Relaxed structures from a DFT study of a single Cu adatom on Cu(100) under 3% of biaxial tension

They can include metastable forms and reference structures, such as a clean host or a free molecule. Learned potentials proposed many of the starting structures, and made any amorphous part.

A clean slab (Cu80), relaxed in r2SCAN+rVV10 with the first 32 atoms held:
80
Lattice="10.373 0 0 0 10.373 0 0 0 22.6" pbc="T T F"
Cu 0 0 2
Cu 2.593 0 2
Cu 5.187 0 2
Cu 7.78 0 2
Cu 0 2.593 2
Cu 2.593 2.593 2
Cu 5.187 2.593 2
Cu 7.78 2.593 2
Cu 0 5.187 2
Cu 2.593 5.187 2
Cu 5.187 5.187 2
Cu 7.78 5.187 2
Cu 0 7.78 2
Cu 2.593 7.78 2
Cu 5.187 7.78 2
Cu 7.78 7.78 2
Cu 1.297 1.297 3.78
Cu 3.89 1.297 3.78
Cu 6.483 1.297 3.78
Cu 9.076 1.297 3.78
Cu 1.297 3.89 3.78
Cu 3.89 3.89 3.78
Cu 6.483 3.89 3.78
Cu 9.076 3.89 3.78
Cu 1.297 6.483 3.78
Cu 3.89 6.483 3.78
Cu 6.483 6.483 3.78
Cu 9.076 6.483 3.78
Cu 1.297 9.076 3.78
Cu 3.89 9.076 3.78
Cu 6.483 9.076 3.78
Cu 9.076 9.076 3.78
Cu 0 0 5.487
Cu 2.593 0 5.487
Cu 5.187 0 5.487
Cu 7.78 0 5.487
Cu 0 2.593 5.487
Cu 2.593 2.593 5.487
Cu 5.187 2.593 5.487
Cu 7.78 2.593 5.487
Cu 0 5.187 5.487
Cu 2.593 5.187 5.487
Cu 5.187 5.187 5.487
Cu 7.78 5.187 5.487
Cu 0 7.78 5.487
Cu 2.593 7.78 5.487
Cu 5.187 7.78 5.487
Cu 7.78 7.78 5.487
Cu 1.297 1.297 7.202
Cu 3.89 1.297 7.202
Cu 6.483 1.297 7.202
Cu 9.076 1.297 7.202
Cu 1.297 3.89 7.202
Cu 3.89 3.89 7.202
Cu 6.483 3.89 7.202
Cu 9.076 3.89 7.202
Cu 1.297 6.483 7.202
Cu 3.89 6.483 7.202
Cu 6.483 6.483 7.202
Cu 9.076 6.483 7.202
Cu 1.297 9.076 7.202
Cu 3.89 9.076 7.202
Cu 6.483 9.076 7.202
Cu 9.076 9.076 7.202
Cu 0 0 8.848
Cu 2.593 0 8.848
Cu 5.187 0 8.848
Cu 7.78 0 8.848
Cu 0 2.593 8.848
Cu 2.593 2.593 8.848
Cu 5.187 2.593 8.848
Cu 7.78 2.593 8.848
Cu 0 5.187 8.848
Cu 2.593 5.187 8.848
Cu 5.187 5.187 8.848
Cu 7.78 5.187 8.848
Cu 0 7.78 8.848
Cu 2.593 7.78 8.848
Cu 5.187 7.78 8.848
Cu 7.78 7.78 8.848

A clean slab (Cu80), relaxed in PBEsol with the first 32 atoms held:
80
Lattice="10.3824 0 0 0 10.3824 0 0 0 22.6203" pbc="T T F"
Cu 0 0 2.002
Cu 2.596 0 2.002
Cu 5.191 0 2.002
Cu 7.787 0 2.002
Cu 0 2.596 2.002
Cu 2.596 2.596 2.002
Cu 5.191 2.596 2.002
Cu 7.787 2.596 2.002
Cu 0 5.191 2.002
Cu 2.596 5.191 2.002
Cu 5.191 5.191 2.002
Cu 7.787 5.191 2.002
Cu 0 7.787 2.002
Cu 2.596 7.787 2.002
Cu 5.191 7.787 2.002
Cu 7.787 7.787 2.002
Cu 1.298 1.298 3.784
Cu 3.893 1.298 3.784
Cu 6.489 1.298 3.784
Cu 9.085 1.298 3.784
Cu 1.298 3.893 3.784
Cu 3.893 3.893 3.784
Cu 6.489 3.893 3.784
Cu 9.085 3.893 3.784
Cu 1.298 6.489 3.784
Cu 3.893 6.489 3.784
Cu 6.489 6.489 3.784
Cu 9.085 6.489 3.784
Cu 1.298 9.085 3.784
Cu 3.893 9.085 3.784
Cu 6.489 9.085 3.784
Cu 9.085 9.085 3.784
Cu 0 0 5.49
Cu 2.596 0 5.49
Cu 5.191 0 5.49
Cu 7.787 0 5.49
Cu 0 2.596 5.49
Cu 2.596 2.596 5.49
Cu 5.191 2.596 5.49
Cu 7.787 2.596 5.49
Cu 0 5.191 5.49
Cu 2.596 5.191 5.49
Cu 5.191 5.191 5.49
Cu 7.787 5.191 5.49
Cu 0 7.787 5.49
Cu 2.596 7.787 5.49
Cu 5.191 7.787 5.49
Cu 7.787 7.787 5.49
Cu 1.298 1.298 7.205
Cu 3.893 1.298 7.205
Cu 6.489 1.298 7.205
Cu 9.085 1.298 7.205
Cu 1.298 3.893 7.205
Cu 3.893 3.893 7.205
Cu 6.489 3.893 7.205
Cu 9.085 3.893 7.205
Cu 1.298 6.489 7.205
Cu 3.893 6.489 7.205
Cu 6.489 6.489 7.205
Cu 9.085 6.489 7.205
Cu 1.298 9.085 7.205
Cu 3.893 9.085 7.205
Cu 6.489 9.085 7.205
Cu 9.085 9.085 7.205
Cu 0 0 8.848
Cu 2.596 0 8.848
Cu 5.191 0 8.848
Cu 7.787 0 8.848
Cu 0 2.596 8.848
Cu 2.596 2.596 8.848
Cu 5.191 2.596 8.848
Cu 7.787 2.596 8.848
Cu 0 5.191 8.848
Cu 2.596 5.191 8.848
Cu 5.191 5.191 8.848
Cu 7.787 5.191 8.848
Cu 0 7.787 8.848
Cu 2.596 7.787 8.848
Cu 5.191 7.787 8.848
Cu 7.787 7.787 8.848

A clean slab (Cu80), relaxed in RPBE with the first 32 atoms held:
80
Lattice="10.7008 0 0 0 10.7008 0 0 0 23.3142" pbc="T T F"
Cu 0 0 2.063
Cu 2.675 0 2.063
Cu 5.35 0 2.063
Cu 8.026 0 2.063
Cu 0 2.675 2.063
Cu 2.675 2.675 2.063
Cu 5.35 2.675 2.063
Cu 8.026 2.675 2.063
Cu 0 5.35 2.063
Cu 2.675 5.35 2.063
Cu 5.35 5.35 2.063
Cu 8.026 5.35 2.063
Cu 0 8.026 2.063
Cu 2.675 8.026 2.063
Cu 5.35 8.026 2.063
Cu 8.026 8.026 2.063
Cu 1.338 1.338 3.9
Cu 4.013 1.338 3.9
Cu 6.688 1.338 3.9
Cu 9.363 1.338 3.9
Cu 1.338 4.013 3.9
Cu 4.013 4.013 3.9
Cu 6.688 4.013 3.9
Cu 9.363 4.013 3.9
Cu 1.338 6.688 3.9
Cu 4.013 6.688 3.9
Cu 6.688 6.688 3.9
Cu 9.363 6.688 3.9
Cu 1.338 9.363 3.9
Cu 4.013 9.363 3.9
Cu 6.688 9.363 3.9
Cu 9.363 9.363 3.9
Cu 0 0 5.66
Cu 2.675 0 5.66
Cu 5.35 0 5.66
Cu 8.026 0 5.66
Cu 0 2.675 5.66
Cu 2.675 2.675 5.66
Cu 5.35 2.675 5.66
Cu 8.026 2.675 5.66
Cu 0 5.35 5.66
Cu 2.675 5.35 5.66
Cu 5.35 5.35 5.66
Cu 8.026 5.35 5.66
Cu 0 8.026 5.66
Cu 2.675 8.026 5.66
Cu 5.35 8.026 5.66
Cu 8.026 8.026 5.66
Cu 1.338 1.338 7.43
Cu 4.013 1.338 7.43
Cu 6.688 1.338 7.43
Cu 9.363 1.338 7.43
Cu 1.338 4.013 7.43
Cu 4.013 4.013 7.43
Cu 6.688 4.013 7.43
Cu 9.363 4.013 7.43
Cu 1.338 6.688 7.43
Cu 4.013 6.688 7.43
Cu 6.688 6.688 7.43
Cu 9.363 6.688 7.43
Cu 1.338 9.363 7.43
Cu 4.013 9.363 7.43
Cu 6.688 9.363 7.43
Cu 9.363 9.363 7.43
Cu 0 0 9.124
Cu 2.675 0 9.124
Cu 5.35 0 9.124
Cu 8.026 0 9.124
Cu 0 2.675 9.124
Cu 2.675 2.675 9.124
Cu 5.35 2.675 9.124
Cu 8.026 2.675 9.124
Cu 0 5.35 9.124
Cu 2.675 5.35 9.124
Cu 5.35 5.35 9.124
Cu 8.026 5.35 9.124
Cu 0 8.026 9.124
Cu 2.675 8.026 9.124
Cu 5.35 8.026 9.124
Cu 8.026 8.026 9.124
